Relaxed structures from a DFT study of an adlayer of Cp on Al/Ni-terminated NiAl(110)

They can include metastable forms and reference structures, such as a clean host or a free molecule. Learned potentials proposed many of the starting structures, and made any amorphous part.

A slab (Al56C40H40Ni56), relaxed in rev-vdW-DF2 with the first 56 atoms held:
192
Lattice="14.112 0 0 -4.704 11.6418 0 0 0 25" pbc="T T F"
Ni 0 0 6
Ni 7.056 0 6
Al 4.704 0.832 6
Al 11.76 0.832 6
Ni 2.352 1.663 6
Ni 9.408 1.663 6
Al 0 2.495 6
Al 7.056 2.495 6
Ni 4.704 3.326 6
Ni 11.76 3.326 6
Al 2.352 4.158 6
Al 9.408 4.158 6
Ni 0 4.989 6
Ni 7.056 4.989 6
Al -2.352 5.821 6
Al 4.704 5.821 6
Ni 2.352 6.652 6
Ni 9.408 6.652 6
Al 0 7.484 6
Al 7.056 7.484 6
Ni -2.352 8.316 6
Ni 4.704 8.316 6
Al 2.352 9.147 6
Al 9.408 9.147 6
Ni 0 9.979 6
Ni 7.056 9.979 6
Al -2.352 10.81 6
Al 4.704 10.81 6
Ni 3.528 0 8.037
Ni 10.584 0 8.037
Al 1.176 0.832 8.037
Al 8.232 0.832 8.037
Ni 5.88 1.663 8.037
Ni 12.936 1.663 8.037
Al 3.528 2.495 8.037
Al 10.584 2.495 8.037
Ni 1.176 3.326 8.037
Ni 8.232 3.326 8.037
Al -1.176 4.158 8.037
Al 5.88 4.158 8.037
Ni 3.528 4.989 8.037
Ni 10.584 4.989 8.037
Al 1.176 5.821 8.037
Al 8.232 5.821 8.037
Ni -1.176 6.652 8.037
Ni 5.88 6.652 8.037
Al 3.528 7.484 8.037
Al 10.584 7.484 8.037
Ni 1.176 8.316 8.037
Ni 8.232 8.316 8.037
Al -1.176 9.147 8.037
Al 5.88 9.147 8.037
Ni -3.528 9.979 8.037
Ni 3.528 9.979 8.037
Al 1.176 10.81 8.037
Al 8.232 10.81 8.037
Al 4.706 0.848 10.046
Al 11.721 0.806 10.033
Al 0.034 2.523 10.047
Al 7.059 2.501 10.033
Ni 4.734 3.342 10.011
Ni 7.014 4.965 10.016
Al -2.324 5.802 10.039
Al 4.682 5.816 9.989
Ni 2.308 6.632 10.049
Al 0.004 7.497 9.987
Ni -2.381 8.341 10.009
Al 2.36 9.145 10.044
Ni 0.025 0.018 10.093
Ni 2.364 1.646 10.105
Ni 9.431 1.658 10.127
Ni 11.738 3.326 10.083
Al 2.357 4.149 10.077
Al 9.365 4.139 10.11
Ni 9.454 6.662 10.092
Al 7.076 7.475 10.065
Ni 4.722 8.329 10.075
Al 9.398 9.157 10.058
Ni 7.012 9.938 10.118
Ni 0.008 10.025 10.051
Al -2.351 10.819 10.065
Al 4.677 10.803 10.139
Ni 2.326 11.616 10.121
Ni 0.06 5.006 10.152
Ni 12.916 1.67 11.859
Ni 3.614 4.999 11.948
Ni 5.797 6.505 11.917
Ni -1.067 6.686 11.899
Ni 1.131 8.29 11.914
Ni 3.532 0.041 12.02
Ni 5.866 1.764 11.953
Ni 10.601 5.032 11.984
Al 8.158 5.877 11.988
Al 3.506 7.453 12.031
Al -1.179 9.12 11.999
Ni -3.525 10.007 12.05
Al 8.189 10.862 12.011
Al 8.181 0.892 12.087
Al 3.571 2.578 12.06
Ni 1.2 3.355 12.077
Ni 7.861 3.443 12.099
Al 10.698 7.455 12.126
Ni 8.305 8.331 12.084
Ni 3.323 9.942 12.138
Ni 10.552 0.091 12.151
Al 1.188 0.876 12.207
Al 10.631 2.532 12.212
Al -1.167 4.184 12.178
Al 5.906 8.987 12.163
Al 1.074 10.826 12.243
Al 1.24 5.838 12.572
Al 5.751 4.412 13.326
H 8.539 3.752 13.596
H 3.444 0.22 13.729
H 10.397 5.206 13.796
H 0.862 3.394 13.852
C 9.225 9.657 13.938
C 9.408 0.108 14.005
C 1.293 2.353 14
C 11.128 4.369 13.957
C 3.532 10.842 14.044
C -0.204 11.455 13.988
C 4.019 9.505 14.112
C 5.494 9.519 14.144
C -3.436 9.603 14.087
C 5.894 10.939 14.085
H 13.413 1.31 14.151
C 8.692 8.324 14.185
C 7.591 3.829 14.258
H 8.679 10.551 14.263
C 0.358 1.306 14.432
H 5.384 1.858 14.379
H 0.984 8.352 14.408
H 9.369 1.069 14.509
C 10.682 3.083 14.452
C -1.675 4.591 14.519
H 3.72 4.687 14.536
H -1.145 5.545 14.499
H 2.681 6.339 14.491
H 4.913 7.071 14.519
C -3.121 8.245 14.486
H -2.857 10.448 14.453
H 2.594 11.152 14.511
H 9.633 2.83 14.586
C 9.814 7.509 14.569
H 7.688 8.142 14.56
H 3.433 8.697 14.555
H 6.784 11.306 14.598
C 5.239 0.838 14.731
H 7.736 6.059 14.675
C 1.607 6.206 14.683
H -0.794 9.394 14.708
H -2.14 7.873 14.781
C 2.425 2.231 14.88
H 3.301 2.867 14.86
H 5.992 8.858 14.859
C -0.277 10.325 14.913
H 7.488 1.7 15.008
H 9.739 6.496 14.955
C 0.87 7.434 14.98
C 4.661 4.897 15.074
C 7.779 5.05 15.074
C 11.669 2.599 15.342
C 7.603 2.747 15.252
C 4.882 6.334 15.317
C -1.39 3.507 15.386
C 0.916 0.652 15.536
C 2.191 1.21 15.794
C 1.293 5.304 15.788
H 11.596 1.68 15.923
C 5.616 0.329 15.954
H -0.491 3.408 15.986
H 1.747 4.331 15.953
C 0.11 7.24 16.112
C 0.412 10.632 16.064
H -4.259 11.506 16.122
C 4.715 4.297 16.414
C 7.867 4.705 16.395
C 7.769 3.275 16.504
H 2.883 0.883 16.569
H 4.555 3.243 16.635
C 0.393 5.924 16.621
H -0.561 7.958 16.583
H 6.182 0.855 16.72
C 5.076 6.546 16.657
H 0.565 9.972 16.915
H 5.29 7.503 17.134
H 7.95 5.398 17.231
C 4.963 5.282 17.338
H 7.799 2.715 17.439
H -0.036 5.501 17.53
H 5.066 5.134 18.413

A slab (Al56C45H45Ni56), relaxed in rev-vdW-DF2 with the first 56 atoms held:
202
Lattice="14.112 0 0 -4.704 11.6418 0 0 0 25" pbc="T T F"
Ni 0 0 6
Ni 7.056 0 6
Al 4.704 0.832 6
Al 11.76 0.832 6
Ni 2.352 1.663 6
Ni 9.408 1.663 6
Al 0 2.495 6
Al 7.056 2.495 6
Ni 4.704 3.326 6
Ni 11.76 3.326 6
Al 2.352 4.158 6
Al 9.408 4.158 6
Ni 0 4.989 6
Ni 7.056 4.989 6
Al -2.352 5.821 6
Al 4.704 5.821 6
Ni 2.352 6.652 6
Ni 9.408 6.652 6
Al 0 7.484 6
Al 7.056 7.484 6
Ni -2.352 8.316 6
Ni 4.704 8.316 6
Al 2.352 9.147 6
Al 9.408 9.147 6
Ni 0 9.979 6
Ni 7.056 9.979 6
Al -2.352 10.81 6
Al 4.704 10.81 6
Ni 3.528 0 8.037
Ni 10.584 0 8.037
Al 1.176 0.832 8.037
Al 8.232 0.832 8.037
Ni 5.88 1.663 8.037
Ni 12.936 1.663 8.037
Al 3.528 2.495 8.037
Al 10.584 2.495 8.037
Ni 1.176 3.326 8.037
Ni 8.232 3.326 8.037
Al -1.176 4.158 8.037
Al 5.88 4.158 8.037
Ni 3.528 4.989 8.037
Ni 10.584 4.989 8.037
Al 1.176 5.821 8.037
Al 8.232 5.821 8.037
Ni -1.176 6.652 8.037
Ni 5.88 6.652 8.037
Al 3.528 7.484 8.037
Al 10.584 7.484 8.037
Ni 1.176 8.316 8.037
Ni 8.232 8.316 8.037
Al -1.176 9.147 8.037
Al 5.88 9.147 8.037
Ni -3.528 9.979 8.037
Ni 3.528 9.979 8.037
Al 1.176 10.81 8.037
Al 8.232 10.81 8.037
Al 4.744 0.838 10.018
Al 11.739 0.806 10.04
Ni 9.364 1.62 10.046
Al 0.011 2.462 10.035
Ni 11.819 3.33 9.992
Al 9.412 4.15 9.993
Al -2.323 5.815 10.008
Al 4.728 5.86 10.004
Ni 9.377 6.617 10.001
Al 9.43 9.136 10.03
Al 4.724 10.819 10.05
Ni 9.362 11.564 10.047
Ni 2.387 1.672 10.079
Al 7.024 2.492 10.057
Ni 4.679 3.327 10.078
Al 2.325 4.16 10.053
Ni -0.011 4.937 10.144
Ni 7.079 5.045 10.113
Ni 2.34 6.675 10.098
Al 0.004 7.461 10.071
Al 7.048 7.516 10.061
Ni -2.311 8.323 10.084
Ni 4.706 8.341 10.076
Al 2.331 9.138 10.071
Al -2.344 10.805 10.067
Ni 0.017 9.988 10.194
Ni 7.076 9.995 10.192
Ni 2.358 11.635 10.162
Ni 3.597 0.12 11.938
Ni 12.924 1.598 11.907
Al 10.61 2.523 11.94
Ni 8.257 3.366 11.863
Ni 10.63 4.95 11.868
Ni 3.579 5.098 11.877
Ni 8.299 8.343 11.921
Ni 3.57 9.984 11.918
Ni 10.581 0.042 12.049
Al 1.13 0.766 11.987
Ni 1.078 3.269 12.014
Ni -1.182 6.466 11.99
Ni 5.908 6.626 11.979
Al 10.582 7.39 11.986
Ni -3.583 9.919 12.031
Ni 5.836 1.699 12.077
Al 5.893 4.166 12.088
Ni 1.099 8.311 12.081
Al 3.418 2.63 12.169
Al 1.21 5.765 12.181
Al 3.528 7.556 12.238
Al -1.275 9.168 12.2
Al 8.229 0.89 12.283
Al 5.874 9.155 12.277
Al 1.281 10.756 12.287
Al 8.312 5.84 12.375
Al -1.256 3.998 12.642
Al 8.192 10.826 12.717
H 3.657 0.558 13.663
C 4.798 0.602 13.668
H 6.153 6.322 13.735
H 10.507 0.319 13.768
H 1.323 3.317 13.788
H -1.155 6.439 13.815
H -3.584 9.827 13.791
C -0.043 6.639 13.871
C 5.622 7.32 13.881
C 9.44 0.745 14.013
C 0.387 8.034 14.028
C 2.359 2.891 14.053
C -2.594 9.331 14.091
C 5.396 1.805 14.236
H 7.485 3.395 14.209
H -0.441 8.729 14.208
H 4.925 2.785 14.262
H 9.837 2.99 14.263
H 9.556 5.044 14.319
H 10.759 7.179 14.291
H 7.468 8.537 14.284
H 11.733 2.984 14.414
C 6.392 8.431 14.424
C 0.748 11.122 14.362
H 14.089 0.025 14.529
C 8.53 5.379 14.516
H 0.207 10.205 14.536
H 1.598 0.84 14.65
H 3.376 4.834 14.591
H 3.676 6.478 14.591
C 9.624 2.032 14.731
C 12.514 3.698 14.727
C 7.477 4.376 14.679
C 4.421 7.259 14.668
C -2.804 8.018 14.725
C 0.723 5.865 14.79
C 8.509 11.05 14.814
C 2.171 1.723 14.924
C 3.063 3.853 14.925
H 4.102 10.421 14.881
H 0.608 4.805 14.989
C 1.374 8.034 15.072
H -1.743 11.177 15.111
C 4.33 11.461 15.08
H -0.049 2.12 15.207
C -1.975 10.125 15.164
H 11.812 1.143 15.287
C 6.257 1.408 15.294
C 6.259 0.026 15.385
H 11.172 5.409 15.405
H 1.87 8.925 15.444
C -0.583 3.001 15.532
C 1.552 6.736 15.525
C 5.702 8.923 15.547
H 9.627 9.183 15.535
C 12.3 0.24 15.629
C 11.983 4.727 15.637
C 8.303 6.347 15.571
C 6.634 4.789 15.7
C 4.502 8.215 15.687
H 8.931 7.208 15.783
C 8.939 9.988 15.759
H 6.786 2.092 15.951
H 5.737 4.273 16.035
C -2.268 8.021 15.99
C 9.399 1.845 16.067
C 2.729 1.956 16.151
C 3.283 3.285 16.152
H 6.062 9.713 16.197
H 2.034 11.081 16.16
C 9.062 0.466 16.286
C 7.162 5.991 16.263
H 2.227 6.413 16.317
C -1.76 9.332 16.261
H 3.768 8.376 16.476
H -2.246 7.182 16.677
H 9.455 2.623 16.83
C -0.502 3.577 16.768
C -1.464 4.652 16.832
C 7.533 11.385 16.898
H 2.735 1.262 16.992
H 3.806 3.745 16.99
C 8.365 10.204 16.976
H 6.719 6.55 17.087
H -1.291 9.65 17.192
H 8.82 0.029 17.256
H 0.163 3.268 17.575
H 11.661 0.172 17.718
H -1.629 5.288 17.703
H 8.507 9.585 17.863

A slab (Al56C45H45Ni56), relaxed in rev-vdW-DF2 with the first 56 atoms held:
202
Lattice="14.112 0 0 -4.704 11.6418 0 0 0 25" pbc="T T F"
Ni 0 0 6
Ni 7.056 0 6
Al 4.704 0.832 6
Al 11.76 0.832 6
Ni 2.352 1.663 6
Ni 9.408 1.663 6
Al 0 2.495 6
Al 7.056 2.495 6
Ni 4.704 3.326 6
Ni 11.76 3.326 6
Al 2.352 4.158 6
Al 9.408 4.158 6
Ni 0 4.989 6
Ni 7.056 4.989 6
Al -2.352 5.821 6
Al 4.704 5.821 6
Ni 2.352 6.652 6
Ni 9.408 6.652 6
Al 0 7.484 6
Al 7.056 7.484 6
Ni -2.352 8.316 6
Ni 4.704 8.316 6
Al 2.352 9.147 6
Al 9.408 9.147 6
Ni 0 9.979 6
Ni 7.056 9.979 6
Al -2.352 10.81 6
Al 4.704 10.81 6
Ni 3.528 0 8.037
Ni 10.584 0 8.037
Al 1.176 0.832 8.037
Al 8.232 0.832 8.037
Ni 5.88 1.663 8.037
Ni 12.936 1.663 8.037
Al 3.528 2.495 8.037
Al 10.584 2.495 8.037
Ni 1.176 3.326 8.037
Ni 8.232 3.326 8.037
Al -1.176 4.158 8.037
Al 5.88 4.158 8.037
Ni 3.528 4.989 8.037
Ni 10.584 4.989 8.037
Al 1.176 5.821 8.037
Al 8.232 5.821 8.037
Ni -1.176 6.652 8.037
Ni 5.88 6.652 8.037
Al 3.528 7.484 8.037
Al 10.584 7.484 8.037
Ni 1.176 8.316 8.037
Ni 8.232 8.316 8.037
Al -1.176 9.147 8.037
Al 5.88 9.147 8.037
Ni -3.528 9.979 8.037
Ni 3.528 9.979 8.037
Al 1.176 10.81 8.037
Al 8.232 10.81 8.037
Al 4.747 0.829 10.024
Al 11.758 0.821 10.044
Al 0.01 2.454 9.978
Al 7.041 2.483 10.012
Ni 11.831 3.346 9.98
Al 9.424 4.148 10.021
Al 11.756 5.825 9.961
Ni -2.337 8.341 10.041
Al 2.337 9.097 10.045
Ni 9.372 1.621 10.067
Ni 2.395 1.668 10.067
Ni 4.693 3.309 10.124
Al 2.36 4.165 10.1
Ni -0.009 4.967 10.1
Ni 7.088 5.04 10.079
Al 4.716 5.827 10.066
Ni 9.333 6.619 10.062
Al 0.016 7.463 10.057
Al 7.035 7.511 10.051
Ni 4.734 8.33 10.087
Al 9.386 9.128 10.088
Al -2.336 10.814 10.065
Al 4.727 10.819 10.053
Ni 2.366 11.62 10.134
Ni 9.379 11.566 10.098
Ni 2.351 6.609 10.162
Ni 0.018 9.974 10.157
Ni 7.075 10.006 10.226
Ni 12.962 1.702 11.901
Al 10.645 2.552 11.949
Ni 0.987 3.278 11.911
Ni 8.229 3.276 11.868
Ni 10.732 4.977 11.878
Ni -1.263 6.552 11.881
Ni 3.517 9.965 11.913
Ni 3.596 0.137 11.958
Ni 10.604 0.075 12.031
Al 1.167 0.827 12.033
Ni 5.956 1.674 12.017
Al 10.557 7.422 11.979
Ni 1.121 8.25 12.039
Ni 8.178 8.253 12.028
Ni -3.505 9.923 12.01
Al 5.943 4.158 12.055
Ni 3.631 5.022 12.073
Ni 5.914 6.653 12.058
Al 3.404 2.595 12.201
Al 3.533 7.521 12.159
Al -1.23 9.134 12.174
Al 5.827 9.22 12.238
Al 1.221 10.731 12.202
Al 8.265 0.841 12.347
Al 1.169 5.748 12.283
Al 8.369 5.696 12.327
Al 8.276 10.875 12.543
Al -1.211 4.113 12.757
C 4.765 0.22 13.729
H 10.626 0.254 13.747
H 3.636 0.35 13.719
H -3.491 9.441 13.742
H 3.336 5.212 13.827
C 6.964 8.054 13.799
H 8.104 8.058 13.813
H 0.399 8.232 13.77
C 9.562 0.661 14.028
H 5.159 2.41 14.048
H 1.601 3.272 14.045
H 9.923 4.848 14.001
C 5.552 1.396 14.084
C 3.659 4.166 14.129
C 6.285 6.798 14.134
C 1.246 7.564 14.053
C -2.391 9.466 14.062
H 6.818 5.851 14.215
H 10.048 2.872 14.347
H -1.984 7.216 14.27
C 2.636 3.155 14.389
C 8.987 5.315 14.371
H -0.128 5.833 14.43
H -4.467 11.578 14.38
C 0.905 6.195 14.452
C 0.601 10.781 14.523
H 11.867 3.103 14.566
C 6.3 9.079 14.577
H 0.158 9.8 14.627
C -1.964 8.209 14.725
H 6.621 10.11 14.675
C 8.715 11.047 14.654
C 9.787 1.913 14.785
H 7.739 3.469 14.788
C -1.447 3.816 14.838
H 4.158 10.339 14.831
C 2.25 8.023 14.943
H 2.708 9.005 14.889
H 9.917 7.261 15.044
H -2.541 11.517 15.015
C 6.434 1.027 15.124
H 12.152 1.244 15.066
C 8.099 4.428 15.145
C -2.241 10.477 15.112
C 4.425 11.358 15.068
H 0.154 2.261 15.249
C 4.603 4.049 15.193
C 5.349 7.096 15.157
H 5.535 4.591 15.294
C 9.219 6.457 15.258
C 12.521 0.292 15.42
C 5.37 8.451 15.427
H 9.624 9.082 15.407
C 1.564 11.311 15.394
H 7.101 1.704 15.649
C 2.966 2.505 15.601
C -0.384 3.136 15.601
H 11.328 5.518 15.571
C 1.7 5.911 15.601
C 8.972 9.926 15.588
H 4.765 6.354 15.683
C -1.949 4.852 15.763
C 2.479 7.026 15.905
C -1.537 8.497 16.001
H 2.367 1.745 16.101
C 9.559 1.696 16.115
C 4.154 3.066 16.089
H 1.656 4.989 16.17
H 4.791 8.956 16.197
C -1.74 9.895 16.248
H 2.071 10.743 16.167
C 9.162 0.324 16.291
C 7.814 5.025 16.346
C 8.511 6.286 16.418
H -1.112 7.772 16.695
C 7.579 11.392 16.652
C -0.272 3.717 16.833
H 3.146 7.108 16.761
C 8.296 10.144 16.753
H 9.645 2.448 16.899
C -1.238 4.788 16.93
H 4.677 2.757 16.994
H 7.153 4.63 17.119
H -1.522 10.411 17.183
H 4.185 11.511 17.245
H 8.48 6.979 17.258
H 11.67 0.194 17.434
H 0.423 3.42 17.62
H 8.295 9.484 17.621
H -1.385 5.426 17.802

A slab (Al56C45H45Ni56), relaxed in rev-vdW-DF2 with the first 56 atoms held:
202
Lattice="14.112 0 0 -4.704 11.6418 0 0 0 25" pbc="T T F"
Ni 0 0 6
Ni 7.056 0 6
Al 4.704 0.832 6
Al 11.76 0.832 6
Ni 2.352 1.663 6
Ni 9.408 1.663 6
Al 0 2.495 6
Al 7.056 2.495 6
Ni 4.704 3.326 6
Ni 11.76 3.326 6
Al 2.352 4.158 6
Al 9.408 4.158 6
Ni 0 4.989 6
Ni 7.056 4.989 6
Al -2.352 5.821 6
Al 4.704 5.821 6
Ni 2.352 6.652 6
Ni 9.408 6.652 6
Al 0 7.484 6
Al 7.056 7.484 6
Ni -2.352 8.316 6
Ni 4.704 8.316 6
Al 2.352 9.147 6
Al 9.408 9.147 6
Ni 0 9.979 6
Ni 7.056 9.979 6
Al -2.352 10.81 6
Al 4.704 10.81 6
Ni 3.528 0 8.037
Ni 10.584 0 8.037
Al 1.176 0.832 8.037
Al 8.232 0.832 8.037
Ni 5.88 1.663 8.037
Ni 12.936 1.663 8.037
Al 3.528 2.495 8.037
Al 10.584 2.495 8.037
Ni 1.176 3.326 8.037
Ni 8.232 3.326 8.037
Al -1.176 4.158 8.037
Al 5.88 4.158 8.037
Ni 3.528 4.989 8.037
Ni 10.584 4.989 8.037
Al 1.176 5.821 8.037
Al 8.232 5.821 8.037
Ni -1.176 6.652 8.037
Ni 5.88 6.652 8.037
Al 3.528 7.484 8.037
Al 10.584 7.484 8.037
Ni 1.176 8.316 8.037
Ni 8.232 8.316 8.037
Al -1.176 9.147 8.037
Al 5.88 9.147 8.037
Ni -3.528 9.979 8.037
Ni 3.528 9.979 8.037
Al 1.176 10.81 8.037
Al 8.232 10.81 8.037
Al 4.743 0.833 10.036
Al 0.017 2.491 10.027
Al 7.029 2.487 10.033
Al 2.331 4.162 10.041
Al 9.403 4.153 10.024
Al 4.728 5.847 10.021
Al 11.744 5.825 9.972
Ni -2.32 8.357 10.038
Al 2.326 9.116 10.047
Al 9.365 9.113 10.024
Al -2.302 10.832 10.029
Al 4.711 10.83 10.009
Ni 9.368 11.603 10.014
Al 11.74 0.854 10.051
Ni 2.4 1.68 10.05
Ni 9.398 1.661 10.146
Ni 4.704 3.323 10.079
Ni 11.792 3.342 10.075
Ni 7.071 5.048 10.073
Ni 2.353 6.642 10.15
Ni 9.315 6.629 10.062
Al 0.022 7.473 10.089
Al 7.046 7.52 10.112
Ni 4.674 8.303 10.084
Ni 7.099 10.048 10.086
Ni 2.346 11.639 10.114
Ni -0.025 4.96 10.203
Ni 0.021 9.967 10.198
Ni -3.555 9.977 11.812
Ni 12.962 1.654 11.908
Ni 8.189 3.348 11.865
Ni 3.575 5.029 11.885
Ni 10.576 5.046 11.874
Ni -1.293 6.589 11.877
Ni 3.557 9.95 11.876
Ni 10.566 0.008 12.012
Ni 3.606 0.077 11.969
Al 1.179 0.777 11.969
Ni 1.169 3.257 11.987
Al 10.562 7.462 11.959
Al 5.921 9.207 12.003
Ni 5.871 1.71 12.088
Al 5.901 4.201 12.068
Ni 5.827 6.704 12.052
Ni 1.198 8.308 12.081
Ni 8.257 8.386 12.132
Al 8.237 0.796 12.232
Al 3.466 2.569 12.155
Al 10.638 2.579 12.181
Al 1.273 10.759 12.208
Al 1.184 5.76 12.259
Al 3.501 7.484 12.334
Al -1.265 9.17 12.286
Al -1.276 4.106 12.384
Al 8.227 10.876 12.352
Al 8.207 5.869 12.535
H 10.799 0.282 13.606
H 8.966 2.847 13.622
H 1.248 3.314 13.738
H 5.934 7.322 13.67
H 0.327 8.428 13.719
H 3.759 0.397 13.778
C 4.886 0.452 13.775
C 9.711 0.736 13.895
H -2.959 9.639 13.878
C 2.295 2.93 14.002
H -0.479 6.185 14.024
C 4.828 7.329 14.048
C 9.763 2.223 14.123
H 9.445 8.316 14.141
H 4.348 9.559 14.147
C 5.541 1.677 14.207
H 9.537 4.789 14.16
C 0.602 6.281 14.231
C 1.031 7.691 14.173
C 8.569 8.97 14.217
H -0.219 4.246 14.284
H 3.215 4.972 14.319
H -2.44 7.049 14.33
H -4.313 10.87 14.328
H 5.012 2.619 14.355
C -2.026 9.269 14.354
C 8.81 10.422 14.442
C 0.943 10.99 14.352
C -1.191 3.765 14.491
H 7.033 3.77 14.524
C 8.671 5.339 14.585
H 0.474 10.04 14.572
H -0.364 1.666 14.693
C 3.073 3.963 14.7
C 4.538 8.63 14.69
H 1.658 0.903 14.81
C -2.131 7.914 14.915
C 2.221 1.823 14.959
C 6.612 1.295 15.078
C -0.93 2.473 15.148
C 7.574 4.508 15.111
H 5.202 5.364 15.065
C 9.721 0.186 15.233
C 4.879 6.39 15.171
C 7.575 8.597 15.172
C 1.965 11.559 15.159
H 7.164 7.6 15.295
H 11.818 5.547 15.355
C 1.622 8.007 15.399
H 5.169 10.776 15.442
C 9.729 2.436 15.526
C 12.178 4.538 15.488
C 1.002 5.814 15.548
C -1.632 10.096 15.505
C 7.999 10.804 15.536
H -1.531 11.174 15.507
H 7.25 1.987 15.618
C 9.109 6.125 15.75
H 1.96 8.987 15.706
H 2.68 10.991 15.749
H 9.944 6.819 15.763
C 3.483 3.47 15.918
H 12.658 0.156 15.964
H 9.589 3.399 16.002
H 0.813 4.826 15.962
C 4.401 8.435 16.042
C 7.268 9.695 15.974
C 2.942 2.15 16.081
C 9.731 1.197 16.183
C 1.609 6.853 16.223
C -1.74 7.927 16.229
C 4.651 7.058 16.344
C 12.679 2.514 16.422
C 7.364 4.811 16.431
C 12.048 3.795 16.629
H 4.095 3.997 16.65
C -1.445 9.287 16.596
C 8.333 5.798 16.834
H 4.119 9.194 16.775
H 6.572 9.687 16.808
H -1.645 7.062 16.884
H 3.085 1.515 16.956
H 6.594 4.382 17.073
H 12.751 1.734 17.179
H 1.991 6.805 17.242
H 9.741 1.054 17.264
H 4.662 6.623 17.343
H 11.548 4.114 17.545
H -1.126 9.618 17.584
H 8.426 6.225 17.832
